Relaxed structures: amorphous Hf50Lu39Si11 oxynitride with 50% N

A learned potential made each cell by melting and quenching, and DFT then relaxed it at 0 K.

A cell of the glass, with its volume free (Hf20Lu15N29O29Si5), relaxed in r2SCAN+rVV10:
98
Lattice="10.9721 0 0 0 10.9721 0 0 0 10.9721" pbc="T T T"
N 2.715 5.117 0.212
O 1.838 10.592 0.234
Hf 9.218 6.994 0.44
Lu 5.523 3.175 0.456
O 7.176 7.566 0.476
N 10.736 5.41 0.904
Lu 5.719 10.206 1.102
Hf 1.465 6.532 1.162
N 5.344 5.553 1.327
Lu 1.732 3.214 1.373
O 7.89 3.51 1.438
N 10.133 8.643 1.376
O 6.315 1.261 1.517
Hf 8.292 1.611 1.495
O 10.209 2.386 1.619
O 3.906 3.177 1.923
Hf 2.244 10.411 2.137
O 8.49 6.148 2.219
Hf 9.571 4.364 2.36
Hf 6.631 7.029 2.493
N 1.769 8.242 2.546
N 4.186 10.46 2.64
O 2 1.405 2.667
Si 0.147 8.744 2.746
N 6.629 9.099 2.781
Hf 4.386 4.901 2.988
O 0.348 10.378 3.085
O 0.565 3.714 3.18
O 2.417 5.467 3.167
O 8.752 0.749 3.339
Lu 4.295 1.68 3.45
Lu 10.918 1.504 3.628
O 4.88 6.782 3.652
Lu 8.537 9.564 3.689
O 5.811 3.784 3.843
N 10.27 8.184 4.129
N 9.106 4.436 4.322
Lu 2.929 7.414 4.37
Hf 5.35 9.974 4.366
N 7.437 6.748 4.518
O 6.021 0.858 4.591
Hf 1.607 4.186 4.842
O 3.306 3.051 4.917
Hf 9.398 6.443 4.975
O 3.53 0.293 5.168
Hf 7.142 4.464 5.156
O 7.211 9.506 5.491
N 0.325 2.5 5.657
O 0.163 5.352 5.693
Si 10.764 8.919 5.669
Lu 7.799 0.811 5.761
O 2.708 5.762 5.797
N 1.478 8.624 5.808
N 4.509 8.608 5.78
N 10.022 10.483 5.859
Hf 6.269 7.488 6.042
O 7.991 2.879 6.057
O 5.76 5.542 6.255
Hf 9.86 3.732 6.531
Hf 3.51 1.818 6.633
Hf 2.941 9.832 6.647
O 8.529 5.416 6.684
N 9.996 7.751 6.725
Hf 0.058 0.902 7.126
Lu 1.214 6.711 7.053
O 5.217 2.733 7.311
N 1.982 0.646 7.464
Lu 4.412 4.755 7.635
N 4.534 0.109 7.708
O 2.625 3.497 7.751
Lu 8.736 9.362 7.902
N 7.69 0.489 7.957
N 6.872 7.664 8.069
N 9.789 2.423 8.169
Hf 9.316 6.392 8.339
N 10.947 5.099 8.454
O 2.781 6.238 8.531
N 2.926 9.054 8.598
Hf 5.79 1.218 8.707
Lu 5.192 9.098 8.668
Si 8.987 1.074 8.903
N 10.208 10.841 8.896
Hf 1.755 4.452 9.287
Lu 2.84 0.455 9.509
Si 2.851 7.657 9.554
N 9.489 8.029 9.578
N 5.218 4.895 9.709
Hf 6.617 6.481 9.823
N 8.366 5.427 9.919
O 6.045 10.392 9.991
Lu 9.803 3.672 10.125
N 4.437 1.802 10.159
O 0.982 2.957 10.336
N 4.4 7.438 10.325
O 8.509 1.648 10.403
Lu 0.083 9.356 10.388
N 1.445 7.602 10.458
Si 4.3 5.768 10.921

A cell of the glass, with its volume free (Hf21Lu16N30O29Si4), relaxed in r2SCAN+rVV10:
100
Lattice="11.1883 0 0 0 11.1883 0 0 0 11.1883" pbc="T T T"
Lu 4.317 0.112 0.038
Lu 1.026 1.42 0.217
O 6.43 0.287 0.337
O 10.364 2.634 0.357
Hf 6.442 2.806 0.369
N 9.377 8.571 0.371
O 0.348 5.114 1.014
N 6.821 8.453 1.01
Hf 9.3 0.85 1.209
Hf 1.551 9.277 1.246
N 0.05 10.976 1.242
N 3.589 9.591 1.269
N 4.285 6.434 1.461
Hf 2.268 5.772 1.59
Lu 10.09 6.693 1.584
Si 8.32 8.945 1.654
N 7.73 2.09 1.838
N 1.574 2.572 1.921
O 5.21 3.658 1.931
Hf 5.076 8.284 1.998
O 4.56 0.975 2.065
Hf 10.866 3.565 2.169
N 1.159 7.457 2.159
N 8.393 10.551 2.397
Hf 6.556 0.459 2.538
Hf 3.425 2.729 2.64
N 8.809 7.965 3.046
N 9.395 4.904 3.062
Hf 5.008 5.305 3.058
N 3.076 4.76 3.235
O 5.824 9.831 3.316
N 1.667 10.076 3.295
N 10.229 1.953 3.364
Hf 0.071 0.001 3.497
Lu 3.673 10.63 3.459
O 6.018 7.053 3.572
Lu 8.079 3.135 3.747
O 3.657 8.424 4.069
Lu 1.566 8.223 4.346
Hf 8.57 9.547 4.307
N 3.591 1.699 4.425
Lu 8.067 6.348 4.376
N 6.627 1.372 4.487
O 6.385 4.513 4.507
N 10.43 9.903 4.826
Si 10.663 2.333 5.009
Si 5.074 1.326 5.206
Lu 5.462 8.444 5.247
O 0.506 1.063 5.403
O 0.519 3.578 5.409
O 4.796 10.835 5.528
N 9.244 2.741 5.779
N 7.612 8.612 5.823
Lu 2.359 2.542 6.097
O 9.223 6.382 6.295
O 5.378 6.462 6.276
O 3.262 4.416 6.427
Hf 5.304 4.476 6.406
O 1.395 8.631 6.499
Lu 7.457 1.99 6.715
N 5.069 2.088 6.742
Lu 10.207 4.58 6.798
Lu 0.13 10.349 6.82
O 7.157 4.105 7.127
O 4.831 8.842 7.391
Hf 4.238 10.682 7.448
Hf 8.559 7.943 7.466
O 2.297 11.155 7.463
O 8.235 0.454 7.918
Hf 5.038 7.007 8.229
N 10.277 8.886 8.229
O 0.545 5.599 8.326
N 2.446 2.488 8.426
Lu 1.095 7.717 8.421
Lu 2.612 4.752 8.529
O 7.303 6.609 8.495
O 3.09 6.912 8.485
N 9.493 3.824 8.7
N 4.938 4.724 8.654
Si 1.81 0.948 8.756
N 0.173 0.555 8.941
Hf 4.926 2.403 8.892
N 5.131 0.219 9.048
Lu 9.548 1.712 9.12
Hf 7.604 4.544 9.13
O 7.61 9.078 9.197
N 6.958 2.425 9.474
Hf 7.166 11.029 9.592
Lu 10.724 4.816 10.142
Hf 10.349 9.752 10.138
O 2.47 0.395 10.183
O 5.427 7.213 10.192
O 0.995 8.831 10.422
Hf 7.618 7.444 10.541
N 8.992 0.172 10.559
N 9.11 6.006 10.635
O 2.732 5.064 10.822
O 4.503 2.423 10.871
Hf 4.804 5.442 10.873
N 6.7 4.761 11.065

A cell of the glass, with its volume free (Hf20Lu17N29O30Si4), relaxed in r2SCAN+rVV10:
100
Lattice="11.0138 0 0 0 11.0138 0 0 0 11.0138" pbc="T T T"
N 2.23 4.098 0.243
N 1.221 6.975 0.231
N 9.136 9.379 0.169
Hf 3.138 6.209 0.388
O 4.433 7.754 0.355
N 0.283 1.836 0.464
N 0.981 9.993 0.7
O 3.02 0.887 0.829
O 7.775 3.812 0.94
N 10.516 4.365 0.919
Si 5.349 9.08 0.861
N 8.451 1.104 0.961
Si 0.876 3.357 1.099
O 5.396 2.569 1.201
O 6.685 8.065 1.23
Lu 10.275 0.05 1.597
O 9.257 6.84 1.613
Lu 3.586 3.297 2.007
N 3.853 5.567 2.247
Lu 7.258 2.069 2.439
Lu 0.356 7.013 2.412
N 4.609 9.24 2.408
Lu 2.511 10.258 2.391
Lu 8.777 4.918 2.511
Hf 5.268 7.064 2.502
Lu 8.516 8.686 2.505
N 1.422 3.197 2.715
O 6.648 5.861 3.271
N 1.449 8.598 3.429
N 9.129 2.821 3.463
N 1.008 0.35 3.647
N 9.393 10.489 3.553
Hf 0.009 2.116 3.789
O 6.384 0.525 3.872
N 7.019 8.883 3.903
N 0.772 5.756 4.136
O 3.882 0.306 4.224
O 3.903 3.148 4.193
O 9.863 7.866 4.156
O 4.784 7.331 4.438
Hf 2.013 4.199 4.548
Hf 5.056 9.489 4.499
O 6.443 3.301 4.596
Hf 0.057 9.644 4.612
O 8.714 5.472 4.664
Lu 5.11 5.003 4.821
Lu 2.547 7.353 4.878
Hf 7.85 10.534 5.001
Hf 5.28 1.712 5.144
Lu 7.213 7.142 5.223
Hf 2.271 0.849 5.406
N 1.035 2.681 5.506
Lu 8.475 3.462 5.469
Hf 10.413 6.413 5.521
O 3.18 5.387 5.618
O 3.503 9.126 5.848
O 7.117 1.269 6.19
O 0.873 7.689 6.299
N 6.542 9.298 6.328
N 1.117 10.502 6.272
O 9.447 10.119 6.391
N 3.902 1.422 6.699
O 10.179 4.721 6.661
O 5.902 5.978 6.655
O 8.718 6.974 6.845
O 9.726 1.926 6.936
O 7.607 3.699 7.467
Lu 2.131 8.928 7.561
Hf 10.832 0.211 7.665
Hf 0.306 3.34 7.688
Lu 8.267 8.872 7.723
Hf 7.918 1.758 8.02
Si 3.147 1.507 8.214
N 1.383 1.545 8.309
Hf 8.684 5.306 8.254
Lu 5.345 9.751 8.257
O 4.021 8.031 8.355
Hf 5.402 6.529 8.524
O 7.362 10.772 8.488
N 1.571 4.592 8.688
O 3.483 0.026 9.025
O 6.671 8.138 9.03
N 0.569 9.824 8.983
N 9.88 3.859 9.205
N 3.779 2.631 9.326
O 9.379 1.024 9.386
N 7.094 5.614 9.537
N 9.871 6.837 9.492
Si 2.928 4.075 9.607
O 6.819 2.038 9.755
N 4.196 5.274 9.807
Hf 0.195 5.388 10.179
Hf 1.558 0.455 10.457
Lu 6.111 3.938 10.471
Hf 10.997 8.612 10.487
Hf 7.881 10.87 10.512
Lu 4.788 1.133 10.7
Lu 8.043 7.231 10.711
N 5.839 10.253 10.803
Hf 9.389 2.742 10.934

A cell of the glass, with its volume free (Hf20Lu15N29O29Si5), relaxed in r2SCAN+rVV10:
98
Lattice="10.9412 0 0 0 10.9412 0 0 0 10.9412" pbc="T T T"
N 8.541 4.713 0.05
Hf 4.792 3.157 0.054
Hf 5.611 8.594 0.129
N 1.344 10.203 0.249
O 6.077 4.909 0.385
Hf 10.311 5.723 0.36
O 9.14 10.133 0.402
Lu 1.94 8.097 0.511
N 3.378 1.833 0.572
Si 3.113 5.348 0.847
Hf 10.837 0.466 0.86
Lu 7.519 0.579 1.027
O 3.916 6.827 0.974
N 10.565 7.68 0.976
O 1.547 5.833 1.107
O 6.272 2.365 1.2
N 9.019 2.217 1.429
N 0.863 2.284 1.434
Hf 7.614 3.792 1.583
O 6.736 7.892 1.8
N 3.709 4.26 2.039
Lu 9.048 8.619 2.113
Lu 5.468 5.98 2.25
Hf 2.736 2.365 2.389
N 10.147 5.039 2.375
Hf 10.464 3.102 2.727
O 1.86 8.131 2.77
O 10.27 10.407 2.762
O 7.625 10.356 2.915
Hf 0.65 6.433 3.108
O 6.673 4.484 3.204
O 4.437 1.705 3.379
N 1.901 0.456 3.708
Hf 0.912 9.537 3.886
O 1.259 3.229 4.054
N 10.324 7.74 4.077
O 5.387 6.824 4.175
Lu 6.401 8.82 4.159
O 4.459 9.533 4.164
Hf 8.991 0.187 4.318
N 9.698 2.128 4.48
O 2.088 5.971 4.525
Hf 3.725 0.386 4.615
Lu 5.539 3.204 4.574
Lu 3.587 7.62 5.189
Hf 0.746 1.477 5.253
O 10.637 10.586 5.303
O 2.019 9.101 5.523
Hf 2.306 4.231 5.572
Si 9.903 6.954 5.608
N 7.566 10.164 5.61
N 7.238 3.847 5.823
O 4.283 4.583 5.805
N 5.361 1.309 5.938
N 10.236 5.241 5.901
Lu 6.452 5.942 5.897
N 2.662 1.973 6.002
N 8.244 7.238 5.963
Hf 9.209 3.481 6.13
N 5.66 8.144 6.428
Si 6.669 0.382 6.477
O 7.948 1.448 6.82
O 10.894 7.65 6.804
N 10.719 1.842 7.166
Hf 7.506 8.662 7.203
O 1.91 4.699 7.43
Hf 3.851 1.216 7.525
N 3.209 7.416 7.475
Hf 1.592 8.771 7.527
Lu 6.684 3.119 7.825
N 3.265 10.274 7.903
N 6.208 10.605 7.97
O 5.951 5.144 8.088
Lu 0.041 5.778 8.109
Hf 4.663 8.739 8.136
O 8.678 3.862 8.22
Lu 3.751 5.431 8.229
O 0.466 10.421 8.223
Hf 9.092 0.573 8.291
Si 0.662 1.112 8.426
O 8.868 9.585 8.421
O 2.173 1.599 8.849
N 5.061 1.992 9.13
O 1.07 7.687 9.279
Si 6.207 0.637 9.41
O 9.365 6.758 9.42
N 6.353 7.939 9.351
N 7.735 1.466 9.594
Lu 7.314 5.924 9.622
N 10.591 1.364 9.805
N 0.055 4.378 9.874
Lu 10.194 8.718 9.921
Hf 9.349 3.124 10.01
N 3.313 4.612 10.254
O 3.769 8.809 10.278
Lu 3.221 10.936 10.331
Lu 1.637 3.047 10.408
N 5.782 10.612 10.771

A cell of the glass, with its volume free (Hf21Lu16N30O29Si4), relaxed in r2SCAN+rVV10:
100
Lattice="11.0487 0 0 0 11.0487 0 0 0 11.0487" pbc="T T T"
N 1.223 1.178 0.326
N 4.879 1.192 0.479
O 8.55 6.038 0.465
N 3.439 4.231 0.628
O 7.8 8.809 0.714
Lu 6.517 10.857 0.91
Hf 5.264 3.008 1.296
O 0.733 4.183 1.441
O 10.48 7.731 1.368
Hf 6.97 6.982 1.552
Hf 3.571 8.631 1.619
O 2.587 10.388 1.64
N 9.958 0.615 1.934
Lu 9.91 5.411 2.005
Hf 3.419 5.525 2.196
Hf 1.066 0.417 2.291
N 7.068 2.656 2.347
N 4.946 7.129 2.297
N 2.104 7.354 2.374
Lu 9.046 9.666 2.502
Si 0.512 7.906 2.644
O 5.031 9.936 2.66
Si 0.936 3.545 2.993
O 7.49 0.1 3.103
N 4.755 4.186 3.095
N 7.933 5.623 3.116
Hf 8.817 1.891 3.22
O 7.274 8.249 3.155
N 0.29 9.556 3.169
N 10.306 3.467 3.376
N 1.765 2.066 3.491
N 2.031 4.71 3.632
Hf 6.703 4.135 3.833
N 10.863 6.831 3.819
Hf 5.687 0.426 3.936
Hf 5.413 8.299 4.083
Lu 8.75 7.206 4.501
Hf 3.462 3.402 4.638
O 10.042 0.746 4.831
O 8.811 9.368 4.752
O 5.174 2.152 4.892
Hf 1.802 6.443 4.87
O 3.705 7.533 4.878
N 8.006 2.698 5.084
Hf 10.794 9.843 5.174
Lu 9.772 4.28 5.341
N 5.488 10.117 5.336
Lu 0.982 1.62 5.666
O 6.654 7.512 5.744
N 6.245 4.896 5.82
O 3.283 5.078 5.764
O 0.48 5.261 6.029
N 1.347 10.634 6.183
N 8.873 6.04 6.364
Lu 7.384 9.579 6.394
Hf 8.957 1.465 6.514
N 2.79 2.47 6.475
Si 7.204 6.065 6.604
O 10.556 8.398 6.567
Hf 6.498 3.074 6.796
Lu 4.479 6.571 6.813
N 10.505 2.737 6.944
O 1.829 7.057 6.946
Lu 3.502 10.294 6.963
O 9.405 10.625 7.192
Lu 2.047 4.585 7.497
Hf 10.719 6.649 7.518
N 7.189 0.86 7.564
N 4.264 8.492 7.839
Si 3.537 2.275 7.986
O 6.456 6.334 8.057
N 4.976 3.179 8.158
N 7.885 3.56 8.193
Lu 0.197 9.836 8.186
O 7.69 8.769 8.416
O 4.03 0.774 8.486
Hf 9.911 3.825 8.621
O 0.443 5.075 8.721
N 3.451 5.942 8.759
O 2.186 9.988 8.82
O 9.285 6.158 9.017
Hf 2.651 7.88 9.009
Hf 8.127 10.621 9.037
O 0.398 7.868 9.132
N 2.595 3.066 9.186
Lu 6.059 1.665 9.49
Lu 5.738 8.286 9.453
Hf 4.189 4.42 9.779
Lu 7.428 5.265 9.751
O 6.199 10.378 9.89
N 9.959 10.228 9.962
N 10.401 2.87 10.271
Lu 9.582 7.872 10.443
O 7.963 0.988 10.636
O 6.062 3.705 10.625
Lu 3.081 11.024 10.566
N 3.706 8.654 10.687
Hf 1.343 3.119 10.83
O 6.062 6.579 10.775
Hf 10.073 0.963 10.993

A cell of the glass, with its volume free (Hf21Lu16N30O31Si5), relaxed in r2SCAN+rVV10:
103
Lattice="11.0903 0 0 0 11.0903 0 0 0 11.0903" pbc="T T T"
N 5.702 6.2 0.121
Hf 10.097 9.899 0.07
N 3.731 0.957 0.165
Hf 1.621 8.275 0.3
N 6.214 10.372 0.303
Lu 9.892 2.16 0.507
N 8.546 4.419 0.511
O 1.058 6.326 0.523
Hf 1.412 4.307 0.595
Hf 5.744 1.133 0.836
N 8.28 8.692 0.81
O 1.578 10.46 0.752
Hf 7.734 6.513 0.886
Si 7.288 3.445 1.01
O 1.301 2.097 1.06
Hf 4.853 4.696 1.093
Si 2.333 0.792 1.174
O 7.755 1.854 1.381
N 10.898 8.589 1.469
O 10.058 0.033 1.756
Lu 4.219 7.688 2.14
N 6.592 4.187 2.405
N 9.423 6.365 2.442
Lu 6.503 9.688 2.401
N 6.598 7.514 2.479
O 10.105 2.597 2.593
Hf 0.469 6.665 2.635
N 1.422 4.603 2.7
N 2.083 8.157 2.65
O 5.464 0.955 2.775
O 4.16 5.609 2.8
Hf 9.12 8.349 2.816
Hf 0.78 9.941 2.828
N 2.363 0.615 2.874
Lu 9.06 4.333 3.233
O 4.611 9.483 3.257
Lu 0.965 2.525 3.386
Lu 9.032 0.917 3.512
O 7.937 10.162 3.921
Lu 5.888 2.764 4.129
N 10.819 8.534 4.075
Hf 3.806 11.053 4.177
Lu 6.555 6.276 4.331
O 10.901 0.361 4.411
Hf 2.784 5.468 4.403
O 7.953 2.537 4.554
O 8.236 7.774 4.632
N 0.829 6.168 4.823
O 10.342 3.697 5.025
O 8.327 5.268 5.117
Hf 1.589 8.193 5.197
O 5.556 4.569 5.305
N 3.446 7.166 5.335
N 2.095 10.316 5.345
N 4.629 1.442 5.371
O 1.448 1.973 5.474
Si 0.853 0.426 5.712
Lu 9.928 6.978 5.653
Hf 7.46 9.177 5.847
O 5.559 9.85 6.044
N 2.838 4.344 6.16
Hf 8.605 3.615 6.275
O 6.315 7.302 6.329
Lu 0.614 4.495 6.459
Lu 3.134 2.164 6.773
Lu 4.411 8.214 6.922
N 0.459 8.291 6.942
O 8.005 10.778 6.883
Lu 5.812 0.661 7.049
Hf 4.603 4.949 7.04
O 7.451 2.191 7.174
O 8.52 7.983 7.253
N 0.388 0.41 7.364
O 10.196 3.182 7.584
O 10.413 5.82 7.655
N 7.546 4.761 7.996
Hf 1.298 9.713 8.04
N 4.826 3.262 8.137
Hf 7.07 6.791 8.246
O 3.211 9.263 8.318
O 4.015 0.732 8.379
N 4.823 6.508 8.477
Hf 8.52 0.518 8.655
O 2.082 2.622 8.663
Lu 10.106 7.762 8.668
Hf 0.199 2.079 8.836
Hf 6.75 3.099 8.928
O 6.593 0.844 9.17
Lu 9.429 4.633 9.45
O 8.648 2.435 9.605
N 6.183 8.41 9.554
N 8.603 9.848 9.618
Hf 3.744 2.565 9.802
O 8.532 6.68 9.849
N 0.459 8.987 9.797
Lu 4.398 10.213 9.886
O 10.431 0.659 10.034
Si 4.92 7.254 10.079
N 0.034 3.554 10.321
Si 7.296 9.299 10.571
N 5.924 3.084 11.004
N 3.274 4.134 11.017
N 3.705 8.136 10.978
